Relaxed structures from a DFT study of these cases:
- an N vacancy with added 2 H near the interface of SiO2 on GaN(1-100)
- an N vacancy near the interface of SiO2 on GaN(1-100)

They can include metastable forms and reference structures, such as a clean host or a free molecule. Learned potentials proposed many of the starting structures, and made any amorphous part.

A periodic cell (Ga80H4N79O70Si35, charge -1), relaxed in r2SCAN:
268
Lattice="12.7344 0 0 0 10.3688 0 -0.7418 0.9081 25.2844" pbc="T T T"
N 10.883 4.707 0.425
Ga 10.902 2.733 0.592
N 4.568 4.856 0.62
Ga 10.927 7.938 0.636
Ga 1.391 8.049 0.61
N 10.849 9.893 0.629
N 1.466 10.04 0.59
Ga 1.401 2.803 0.673
N 7.701 4.621 0.699
N 1.391 4.756 0.66
Ga 7.737 8.025 0.669
Ga 4.592 2.898 0.793
Ga 4.547 8.076 0.795
N 4.621 10.03 0.809
Ga 7.731 2.709 0.94
N 7.696 9.995 0.883
Ga 12.519 0.244 1.485
Ga 9.327 5.371 1.549
Ga 12.479 5.43 1.471
N 12.512 2.194 1.562
Ga 2.963 5.49 1.592
N 9.334 7.318 1.605
N 12.542 7.382 1.573
Ga 9.344 0.218 1.709
Ga 2.987 0.295 1.683
N 2.981 2.245 1.669
N 9.402 2.162 1.717
Ga 6.162 5.44 1.653
N 2.922 7.431 1.662
N 6.16 7.383 1.661
Ga 6.147 0.279 1.822
N 6.109 2.217 1.82
N 12.504 4.792 3.34
Ga 12.511 2.83 3.408
N 2.973 4.819 3.424
N 9.341 4.78 3.411
Ga 9.34 7.978 3.445
Ga 12.528 8.014 3.41
N 12.528 9.979 3.356
Ga 9.369 2.829 3.516
Ga 2.968 2.864 3.495
N 6.15 4.81 3.485
Ga 2.946 8.035 3.491
Ga 6.16 8.011 3.502
N 9.346 9.936 3.505
N 2.97 9.992 3.483
Ga 6.148 2.862 3.6
N 6.148 9.959 3.589
Ga 1.353 5.437 4.334
Ga 10.941 5.425 4.339
N 10.946 7.373 4.348
Ga 7.767 0.237 4.442
Ga 10.959 0.231 4.363
Ga 1.355 0.258 4.357
Ga 4.543 0.26 4.447
N 1.359 2.213 4.364
N 4.537 2.213 4.446
N 7.772 2.196 4.436
N 10.961 2.187 4.394
Ga 7.764 5.431 4.391
Ga 4.547 5.452 4.401
N 1.358 7.388 4.38
N 4.548 7.396 4.397
N 7.755 7.374 4.397
Ga 1.368 2.844 6.211
Ga 10.939 2.835 6.227
N 1.371 4.798 6.178
N 4.564 4.803 6.232
N 7.758 4.791 6.224
N 10.932 4.788 6.183
Ga 1.382 8.024 6.22
Ga 4.563 8.026 6.244
Ga 7.746 8.017 6.243
Ga 10.935 8.014 6.192
N 1.375 9.981 6.189
N 10.944 9.969 6.193
Ga 7.765 2.839 6.268
Ga 4.557 2.852 6.271
N 4.554 9.978 6.253
N 7.753 9.969 6.255
N 2.954 2.204 7.134
N 12.522 2.197 7.132
Ga 2.956 5.443 7.141
Ga 12.517 5.428 7.131
N 2.975 7.393 7.144
N 9.349 7.376 7.112
N 12.522 7.375 7.103
Ga -0.209 10.612 7.128
Ga 2.957 10.619 7.147
Ga 9.358 10.61 7.141
N 6.164 2.203 7.16
N 9.357 2.197 7.167
Ga 6.166 5.436 7.163
Ga 9.355 5.427 7.152
N 6.149 7.386 7.165
Ga 6.152 10.614 7.163
Ga -0.217 8.003 8.937
N -0.207 9.965 8.943
Ga -0.224 2.845 8.966
Ga 2.974 2.847 8.967
Ga 6.171 2.848 9
Ga 9.345 2.837 9.017
N -0.218 4.79 8.967
N 2.963 4.797 8.969
N 6.175 4.801 8.998
N 9.352 4.781 8.987
Ga 2.994 8.036 9.008
Ga 6.144 8.019 9.027
Ga 9.348 8.015 8.956
N 2.971 9.985 8.967
N 6.149 9.971 8.977
N 9.344 9.975 8.958
N 1.372 2.206 9.844
N 10.923 7.347 9.829
N 1.407 7.38 9.834
N 4.573 2.185 9.865
N 10.94 2.2 9.917
Ga 1.366 5.449 9.91
Ga 4.557 5.449 9.898
Ga 7.78 5.415 9.95
Ga 10.939 5.407 9.947
N 7.765 7.365 9.864
Ga 1.38 10.617 9.886
Ga 4.558 10.591 9.92
Ga 7.743 10.626 9.875
Ga 10.944 10.61 9.876
N 7.748 2.217 9.951
N 4.554 7.398 9.993
Ga 0.916 8.093 11.611
Ga 1.389 2.854 11.651
Ga 4.561 2.851 11.671
N 4.568 4.803 11.694
N 1.36 4.85 11.75
Ga 7.841 8.034 11.67
Ga 11.129 8.002 11.686
N 4.555 9.948 11.733
N 1.389 9.971 11.686
N 7.731 9.982 11.667
N 10.921 9.983 11.673
Ga 10.959 2.81 11.774
Ga 7.733 2.854 11.819
N 7.824 4.796 11.815
N 10.939 4.756 11.797
Ga 4.584 8.006 11.909
N 2.967 2.195 12.511
N -0.151 2.072 12.618
N 9.346 2.152 12.642
N 9.442 7.456 12.613
Ga 9.333 10.584 12.576
N 6.114 2.151 12.727
Ga 6.167 5.405 12.656
Ga 2.997 5.458 12.728
N 6.32 7.346 12.651
Ga -0.224 10.451 12.681
Ga 2.949 10.55 12.691
Ga 6.152 10.543 12.674
Ga 9.416 5.489 12.818
Ga -0.213 5.217 12.868
N 3.307 7.307 13.221
H 9.375 2.418 13.628
O 12.051 6.816 13.58
Si 2.908 2.808 14.158
O 2.828 4.392 14.173
O 5.971 4.44 14.187
O -0.336 9.359 14.171
O 6.179 9.555 14.209
O 9.235 9.819 14.196
H 2.85 10.227 14.167
Si 0.07 2.594 14.27
Si 5.776 2.863 14.322
O -0.194 4.157 14.342
Si 6.491 7.983 14.302
Si 9.409 8.212 14.274
O 9.524 5.141 14.634
Si 11.71 7.972 14.669
O 1.557 2.163 14.79
O 4.307 2.337 14.817
Si 3.768 7.47 14.916
O 7.978 7.636 14.884
O 11.712 1.734 15.104
O 5.368 7.133 15.105
O 6.731 2.252 15.441
O 3.747 8.933 15.702
O 2.88 6.49 15.871
O 12.226 7.423 16.084
Si 9.454 4.748 16.189
O 10.412 3.487 16.526
Si 11.384 2.232 16.601
O 7.987 4.212 16.608
Si 7.308 2.779 16.846
O 8.232 1.511 17.175
O 0.041 2.685 17.282
O 9.831 5.881 17.305
Si 3.892 9.194 17.294
O 10.764 1.022 17.474
Si 2.724 6.489 17.488
Si -0.058 7.692 17.591
O 0.352 9.257 17.654
O 2.788 10.333 17.661
O 1.172 6.682 17.917
O 3.573 7.768 18.012
O 5.278 9.647 18.032
O 6.302 3.018 18.077
Si 9.329 1.051 18.221
O 3.343 5.169 18.189
Si 1.447 10.052 18.522
O 11.46 7.428 18.616
Si 0.413 2.542 18.842
Si 10.118 6.535 18.756
O 9.001 9.966 18.772
O 0.873 1.035 19.154
O 1.571 3.565 19.178
O 8.847 7.437 19.203
O 4.096 2.829 19.299
Si 3.064 4.065 19.342
O 9.352 2.176 19.391
Si 5.682 2.594 19.496
Si 5.61 9.876 19.622
O 11.886 2.946 19.748
O 1.821 9.049 19.708
O 5.999 1.058 19.84
Si 8.523 8.875 19.851
O 10.39 5.522 20.007
O 6.918 9.018 20.089
Si 10.571 2.348 20.445
O 4.303 9.574 20.559
O 6.278 3.449 20.748
O 3.18 4.655 20.835
Si 2.907 8.781 20.847
O 10.935 0.862 20.931
O 3.275 7.227 20.878
O 8.143 5.261 21.226
O 5.486 5.893 21.229
O 9.42 9.081 21.206
Si 9.738 4.999 21.393
O 10.067 3.416 21.544
Si 3.883 5.911 21.522
Si 6.636 4.793 21.564
O 12.057 8.948 21.794
Si 10.718 9.879 21.787
O 2.065 9.123 22.175
O 10.347 5.699 22.754
Si 0.58 9.269 22.803
O 3.482 5.828 23.101
O 0.314 10.86 23.115
O 6.6 4.683 23.188
O 10.525 10.425 23.292
O 2.631 0.912 23.825
O 8.213 11.059 23.802
O 8.256 6.574 23.924
O 5.431 11.1 23.869
Si 9.861 6.449 24.115
O 5.626 6.861 24.143
O 0.536 8.412 24.167
Si 9.748 1.041 24.271
Si 1.094 1.292 24.251
Si 6.871 5.86 24.256
O 10.098 2.604 24.36
O 0.779 2.855 24.352
Si 4.033 6.652 24.365
O 10.412 7.921 24.351
H 7.068 8.748 24.444
Si 6.866 1.188 24.53
Si 4.031 1.323 24.486
O 4.078 2.919 24.531
O 3.466 8.131 24.507
O 6.977 2.759 24.655
H 0.68 6.013 24.981

A periodic cell (Ga80H4N79O70Si35, charge -2, net moment 1 μB), relaxed in r2SCAN:
268
Lattice="12.7344 0 0 0 10.3688 0 -0.7418 0.9081 25.2844" pbc="T T T"
N 10.89 4.709 0.392
Ga 10.906 2.736 0.583
N 4.575 4.854 0.619
Ga 10.93 7.941 0.645
Ga 1.391 8.052 0.605
N 10.846 9.897 0.631
N 1.467 10.044 0.585
Ga 1.404 2.805 0.682
N 7.71 4.617 0.678
N 1.397 4.757 0.658
Ga 7.735 8.026 0.678
Ga 4.594 2.896 0.803
Ga 4.549 8.072 0.799
N 4.622 10.028 0.811
Ga 7.733 2.709 0.946
N 7.695 9.998 0.885
Ga 12.52 0.244 1.493
Ga 9.337 5.369 1.542
Ga 12.48 5.428 1.469
N 12.511 2.195 1.561
Ga 2.967 5.487 1.598
N 9.334 7.319 1.604
N 12.547 7.383 1.571
Ga 9.345 0.218 1.719
Ga 2.986 0.292 1.691
N 2.983 2.243 1.676
N 9.407 2.162 1.715
Ga 6.171 5.435 1.655
N 2.922 7.431 1.659
N 6.159 7.38 1.667
Ga 6.146 0.276 1.833
N 6.112 2.216 1.828
N 12.507 4.789 3.34
Ga 12.512 2.828 3.413
N 2.975 4.814 3.429
N 9.345 4.777 3.408
Ga 12.531 8.01 3.416
N 12.529 9.974 3.361
Ga 9.373 2.826 3.52
Ga 2.969 2.86 3.506
N 6.153 4.806 3.489
Ga 2.946 8.029 3.497
Ga 6.156 8.004 3.513
Ga 9.342 7.974 3.451
N 9.347 9.932 3.513
N 2.97 9.986 3.49
Ga 6.15 2.858 3.611
N 6.148 9.953 3.599
Ga 1.354 5.43 4.342
Ga 10.945 5.42 4.342
Ga 10.962 0.227 4.372
Ga 1.355 0.252 4.369
N 1.358 2.208 4.373
N 7.776 2.191 4.444
N 10.963 2.183 4.403
Ga 4.549 5.445 4.409
Ga 7.769 5.424 4.396
N 1.36 7.382 4.392
N 4.544 7.391 4.415
N 7.756 7.369 4.403
N 10.949 7.37 4.356
Ga 7.768 0.232 4.453
Ga 4.542 0.251 4.462
N 4.539 2.205 4.458
Ga 1.368 2.836 6.221
Ga 10.942 2.832 6.236
N 1.371 4.79 6.192
N 4.562 4.796 6.245
N 7.763 4.787 6.237
N 10.936 4.786 6.194
Ga 1.381 8.016 6.234
Ga 7.744 8.011 6.246
Ga 10.939 8.009 6.2
N 1.374 9.973 6.205
N 10.946 9.964 6.208
Ga 4.556 2.843 6.282
Ga 7.768 2.835 6.277
Ga 4.553 8.017 6.266
N 4.552 9.968 6.273
N 7.755 9.964 6.269
Ga 12.52 5.422 7.145
N -0.21 7.371 7.127
N 9.348 7.373 7.116
Ga -0.208 10.607 7.144
N 2.953 2.192 7.15
N 6.167 2.195 7.172
N 9.361 2.197 7.185
N 12.522 2.192 7.153
Ga 2.954 5.433 7.155
Ga 6.167 5.428 7.168
Ga 9.362 5.423 7.164
N 2.963 7.384 7.186
N 6.149 7.379 7.177
Ga 2.952 10.606 7.168
Ga 6.154 10.606 7.176
Ga 9.361 10.611 7.152
Ga 9.344 8.021 8.947
Ga -0.22 2.84 8.985
Ga 2.967 2.831 8.979
Ga 6.173 2.839 9.007
Ga 9.352 2.841 9.031
N -0.216 4.787 8.991
N 2.96 4.785 8.989
N 6.178 4.792 9.008
N 9.368 4.785 9.014
Ga -0.216 8.001 8.96
Ga 6.14 8.011 9.032
N -0.211 9.962 8.968
N 2.963 9.967 8.995
N 6.154 9.963 8.998
N 9.351 9.98 8.978
Ga 2.969 8.018 9.056
N 10.907 7.361 9.828
N 1.371 2.181 9.87
N 4.573 2.173 9.872
Ga 1.366 5.434 9.936
Ga 4.559 5.433 9.907
Ga 7.782 5.411 9.947
N 1.377 7.369 9.931
N 7.77 7.364 9.874
Ga 1.373 10.585 9.924
Ga 4.556 10.58 9.927
Ga 7.751 10.621 9.891
Ga 10.947 10.628 9.898
N 7.752 2.21 9.964
N 10.943 2.22 9.955
Ga 10.955 5.423 9.976
N 4.554 7.383 10.007
Ga 1.395 2.849 11.665
Ga 4.556 2.836 11.672
N 4.579 4.787 11.707
Ga 0.843 8.03 11.735
Ga 7.858 8.028 11.669
Ga 11.098 8.035 11.661
N 1.371 9.906 11.728
N 4.56 9.933 11.744
N 7.754 9.977 11.697
N 10.928 10.006 11.701
Ga 7.739 2.844 11.821
Ga 10.982 2.841 11.812
N 1.379 4.833 11.772
N 7.829 4.786 11.813
N 11 4.812 11.865
Ga 4.6 7.992 11.902
N 2.966 2.165 12.522
N -0.14 2.068 12.641
N 9.47 7.43 12.633
Ga 9.348 10.593 12.614
N 6.112 2.139 12.72
N 9.356 2.164 12.671
Ga 6.176 5.389 12.662
Ga 3.011 5.451 12.739
N 6.343 7.336 12.654
Ga -0.214 10.45 12.723
Ga 2.946 10.514 12.705
Ga 6.153 10.536 12.673
Ga 9.407 5.454 12.812
Ga -0.128 5.267 12.962
N 3.358 7.294 13.223
H 9.368 2.46 13.649
O 0.252 6.826 13.876
Si 2.907 2.788 14.162
O 2.817 4.37 14.172
O 5.981 4.419 14.196
O -0.168 9.385 14.237
O 6.213 9.554 14.216
O 9.37 9.756 14.212
H 2.876 10.222 14.189
Si 0.065 2.581 14.292
Si 5.775 2.841 14.312
Si 6.504 7.978 14.295
Si 9.387 8.157 14.255
O -0.257 4.131 14.384
O 9.443 5.001 14.594
O 1.556 2.16 14.812
O 4.307 2.328 14.824
Si 3.809 7.452 14.905
O 7.979 7.62 14.885
Si -0.434 7.923 14.892
O 10.683 7.612 15.029
O 11.723 1.689 15.117
O 5.406 7.13 15.12
O 6.731 2.184 15.406
O 3.756 8.908 15.708
O 2.966 6.433 15.843
Si 9.399 4.672 16.16
O 10.371 3.425 16.511
Si 11.377 2.198 16.604
O 7.935 4.151 16.601
Si 7.282 2.708 16.819
O 8.238 1.465 17.146
Si -0.014 7.757 17.227
O 0.022 2.683 17.289
O 9.756 5.805 17.263
Si 3.913 9.169 17.3
Si 2.728 6.468 17.442
O 10.771 0.994 17.494
O 0.403 9.304 17.542
O 1.145 6.692 17.701
O 2.838 10.329 17.685
O 6.259 2.919 18.036
O 3.563 7.742 18.005
O 5.308 9.605 18.034
Si 9.329 1.069 18.222
O 3.305 5.16 18.199
O 11.453 7.449 18.219
Si 1.464 10.037 18.492
Si 10.149 6.58 18.618
Si 0.411 2.518 18.844
O 8.976 10.025 18.836
O 0.876 1.01 19.141
O 8.896 7.495 19.102
O 1.572 3.533 19.183
O 9.351 2.247 19.339
O 4.102 2.831 19.326
Si 3.056 4.055 19.355
Si 5.687 2.57 19.493
Si 5.614 9.847 19.628
O 1.803 9.008 19.669
O 11.898 2.927 19.762
Si 8.529 8.872 19.85
O 5.987 1.034 19.866
O 10.461 5.657 19.945
O 6.92 8.983 20.098
Si 10.543 2.394 20.43
O 4.29 9.544 20.534
O 6.339 3.465 20.689
O 3.159 4.648 20.846
Si 2.884 8.764 20.822
O 3.254 7.212 20.884
O 10.832 0.903 20.95
O 8.155 5.35 21.119
O 5.473 5.876 21.211
O 9.422 9.047 21.212
Si 9.759 5.109 21.309
O 10.057 3.519 21.474
Si 6.675 4.818 21.509
Si 3.873 5.9 21.529
O 12.052 8.995 21.765
Si 10.692 9.895 21.79
O 2.049 9.148 22.139
O 10.345 5.781 22.692
Si 0.571 9.302 22.787
O 6.69 4.683 23.13
O 3.473 5.819 23.104
O 0.312 10.891 23.102
O 10.518 10.419 23.301
O 2.632 0.911 23.823
O 8.207 11.066 23.802
O 8.262 6.601 23.91
O 5.428 11.103 23.867
Si 9.869 6.473 24.094
O 5.629 6.822 24.101
O 0.537 8.44 24.146
Si 6.894 5.849 24.234
Si 9.743 1.042 24.279
Si 1.097 1.302 24.254
O 10.097 2.605 24.344
O 10.42 7.94 24.348
O 0.79 2.867 24.353
Si 4.04 6.642 24.366
Si 6.86 1.193 24.536
Si 4.029 1.323 24.492
O 4.073 2.919 24.534
O 3.488 8.128 24.5
H 7.031 8.744 24.451
O 6.956 2.766 24.654
H 0.688 6.007 24.978

A periodic cell (Ga80H4N79O70Si35, charge -2, net moment 1 μB), relaxed in r2SCAN:
268
Lattice="12.7344 0 0 0 10.3688 0 -0.7418 0.9081 25.2844" pbc="T T T"
N 10.886 4.708 0.382
Ga 10.898 2.735 0.575
N 4.569 4.852 0.621
Ga 10.922 7.939 0.64
Ga 1.383 8.049 0.609
N 10.842 9.893 0.62
N 1.463 10.04 0.578
Ga 1.396 2.802 0.674
N 7.706 4.612 0.675
N 1.391 4.754 0.651
Ga 7.726 8.023 0.668
Ga 4.588 2.894 0.798
Ga 4.542 8.075 0.8
N 4.617 10.029 0.804
Ga 7.727 2.703 0.936
N 7.689 9.994 0.876
Ga 12.513 0.24 1.485
Ga 9.331 5.364 1.535
Ga 12.474 5.424 1.462
N 12.503 2.19 1.551
Ga 2.958 5.483 1.593
N 9.324 7.314 1.592
N 12.537 7.378 1.566
Ga 9.339 0.214 1.709
Ga 2.981 0.289 1.686
N 2.975 2.239 1.666
N 9.4 2.158 1.706
Ga 6.166 5.431 1.653
N 2.915 7.427 1.655
N 6.152 7.376 1.66
Ga 6.141 0.273 1.826
N 6.106 2.211 1.819
N 12.493 4.78 3.33
Ga 12.499 2.819 3.404
N 2.961 4.806 3.421
N 9.33 4.769 3.398
Ga 9.325 7.966 3.439
Ga 12.517 8.002 3.409
N 12.516 9.967 3.352
Ga 9.359 2.819 3.511
Ga 2.955 2.852 3.497
N 6.138 4.797 3.481
Ga 2.932 8.022 3.491
Ga 6.138 7.997 3.504
N 9.331 9.924 3.502
N 2.956 9.979 3.482
Ga 6.136 2.85 3.603
N 6.13 9.946 3.589
Ga 1.34 5.42 4.333
Ga 10.93 5.411 4.331
N 10.932 7.36 4.338
Ga 1.341 0.242 4.361
Ga 7.75 0.224 4.441
Ga 10.947 0.218 4.361
N 1.345 2.197 4.362
N 4.524 2.195 4.447
N 7.761 2.181 4.433
N 10.949 2.173 4.39
Ga 4.533 5.436 4.401
Ga 7.752 5.415 4.386
N 1.346 7.371 4.382
N 4.527 7.381 4.407
N 7.736 7.359 4.385
Ga 4.525 0.242 4.456
Ga 1.351 2.821 6.211
Ga 10.923 2.82 6.224
N 1.355 4.775 6.179
N 4.542 4.781 6.232
N 7.737 4.774 6.223
N 10.915 4.773 6.179
Ga 1.364 8.002 6.223
Ga 7.71 8 6.225
Ga 10.913 7.997 6.18
N 1.355 9.959 6.195
N 10.924 9.952 6.193
Ga 4.535 2.828 6.274
Ga 7.745 2.822 6.266
Ga 4.526 8.003 6.26
N 4.526 9.954 6.266
N 7.726 9.952 6.256
N 2.934 2.173 7.142
N 12.503 2.176 7.136
Ga 2.936 5.416 7.145
Ga 9.336 5.411 7.143
Ga 12.502 5.405 7.126
N 9.313 7.358 7.077
N 12.502 7.354 7.097
Ga 9.335 10.6 7.132
Ga 12.506 10.591 7.129
N 6.145 2.18 7.163
N 9.339 2.184 7.167
Ga 6.143 5.413 7.158
N 2.94 7.368 7.187
N 6.12 7.365 7.166
Ga 2.929 10.587 7.169
Ga 6.126 10.591 7.169
Ga -0.254 7.979 8.925
Ga 9.29 8.011 8.9
N -0.239 9.94 8.949
Ga -0.238 2.821 8.968
Ga 2.947 2.804 8.973
Ga 6.144 2.821 8.999
Ga 9.323 2.827 9.012
N -0.234 4.766 8.969
N 2.948 4.759 8.973
N 6.15 4.774 8.997
N 9.336 4.769 8.99
Ga 6.097 7.994 9.023
N 2.933 9.944 8.999
N 6.117 9.945 8.99
N 9.316 9.969 8.953
Ga 2.94 7.995 9.066
N 10.85 7.335 9.745
N 7.729 7.348 9.846
N 4.55 2.147 9.872
N 1.347 2.151 9.857
N 7.726 2.196 9.95
N 10.918 2.213 9.927
Ga 1.355 5.395 9.912
Ga 4.537 5.412 9.908
Ga 7.754 5.397 9.93
Ga 10.927 5.406 9.937
N 1.332 7.33 9.909
Ga 1.332 10.554 9.929
Ga 4.525 10.553 9.938
Ga 7.718 10.608 9.872
Ga 10.919 10.625 9.868
N 4.524 7.362 10.024
Ga 11.024 8.058 11.549
Ga 7.817 8.018 11.637
Ga 1.376 2.797 11.656
Ga 4.535 2.81 11.673
N 1.403 4.787 11.74
N 4.57 4.76 11.706
Ga 0.726 8.003 11.661
N 1.329 9.857 11.726
N 7.713 9.966 11.675
N 10.87 10.023 11.66
Ga 7.712 2.834 11.805
Ga 10.972 2.806 11.79
N 7.811 4.773 11.796
N 10.988 4.796 11.827
N 4.529 9.906 11.764
Ga 4.593 7.965 11.938
N 2.948 2.127 12.525
N -0.166 2.026 12.632
N 9.432 7.421 12.556
Ga 9.307 10.602 12.571
N 6.096 2.118 12.72
N 9.33 2.169 12.652
Ga 6.163 5.371 12.662
N 6.349 7.314 12.668
Ga 2.897 10.469 12.709
Ga 6.129 10.514 12.677
Ga 3.015 5.439 12.755
Ga 9.396 5.447 12.772
Ga -0.276 10.297 12.818
Ga -0.118 5.244 12.859
N 3.439 7.237 13.301
O 0.409 6.965 13.482
H 9.343 2.458 13.632
Si 2.892 2.77 14.159
O 2.814 4.353 14.181
O 5.973 4.394 14.196
Si 9.425 8.159 14.163
O 6.259 9.533 14.218
O 9.399 9.759 14.168
H 2.773 10.164 14.195
Si 0.055 2.596 14.254
Si 5.76 2.816 14.313
O -0.232 4.168 14.327
Si 6.554 7.957 14.307
Si -0.354 8.133 14.433
O 9.458 5.024 14.568
O 1.531 2.162 14.805
O 4.291 2.3 14.822
O 10.837 7.666 14.783
O 8.055 7.615 14.865
Si 3.884 7.419 14.968
O 11.724 1.727 15.124
O 5.49 7.116 15.182
O 6.709 2.159 15.416
O 3.841 8.906 15.727
O 0.315 7.899 15.882
O 3.035 6.436 15.951
Si 9.396 4.692 16.133
O 10.41 3.487 16.521
Si 11.406 2.253 16.612
O 7.941 4.138 16.56
Si 7.284 2.702 16.811
O 8.266 1.483 17.144
O 9.706 5.847 17.229
O 0.059 2.718 17.294
Si 3.951 9.222 17.311
O 10.806 1.042 17.491
Si 0.132 7.821 17.483
Si 2.844 6.521 17.555
O 2.795 10.332 17.61
O 0.297 9.379 17.892
O 6.271 2.915 18.04
O 1.29 6.779 17.961
O 3.689 7.805 18.066
O 5.3 9.735 18.082
Si 9.365 1.096 18.217
O 11.494 7.36 18.184
O 3.461 5.219 18.288
Si 10.153 6.56 18.599
Si 1.52 10.142 18.588
O 9.038 10.038 18.813
Si 0.463 2.622 18.85
O 1.587 3.699 19.137
O 8.944 7.516 19.098
O 1.032 1.164 19.206
O 9.387 2.26 19.346
O 4.099 2.814 19.328
Si 3.106 4.085 19.383
Si 5.695 2.585 19.5
O 1.955 9.15 19.75
Si 5.662 9.886 19.676
O 11.931 2.982 19.763
Si 8.584 8.897 19.836
O 6.027 1.072 19.932
O 10.458 5.631 19.92
O 6.98 9.012 20.08
Si 10.586 2.413 20.429
O 6.329 3.513 20.674
O 4.406 9.53 20.656
O 10.906 0.921 20.935
O 3.213 4.623 20.893
O 3.264 7.209 20.886
Si 2.979 8.783 20.906
O 8.168 5.36 21.12
O 5.494 5.921 21.235
O 9.474 9.074 21.194
Si 9.77 5.109 21.304
O 10.08 3.523 21.481
Si 6.684 4.846 21.513
Si 3.894 5.908 21.549
O -0.639 8.996 21.756
Si 10.745 9.915 21.778
O 2.102 9.114 22.211
O 10.354 5.795 22.68
Si 0.601 9.284 22.802
O 6.696 4.685 23.13
O 3.471 5.827 23.116
O 0.331 10.875 23.098
O 10.535 10.438 23.283
O 2.634 0.923 23.817
O 8.209 11.056 23.793
O 8.261 6.601 23.904
O 5.427 11.101 23.859
Si 9.868 6.478 24.085
O 5.629 6.822 24.107
Si 6.894 5.851 24.235
O 0.526 8.421 24.157
Si 9.743 1.04 24.268
Si 1.098 1.301 24.251
O 10.09 2.605 24.336
O 0.778 2.863 24.343
O 10.414 7.947 24.338
Si 4.04 6.646 24.377
H 7.021 8.746 24.441
Si 6.861 1.186 24.526
Si 4.032 1.327 24.488
O 4.08 2.923 24.529
O 3.49 8.131 24.503
O 6.962 2.76 24.643
H 0.681 6.007 24.972
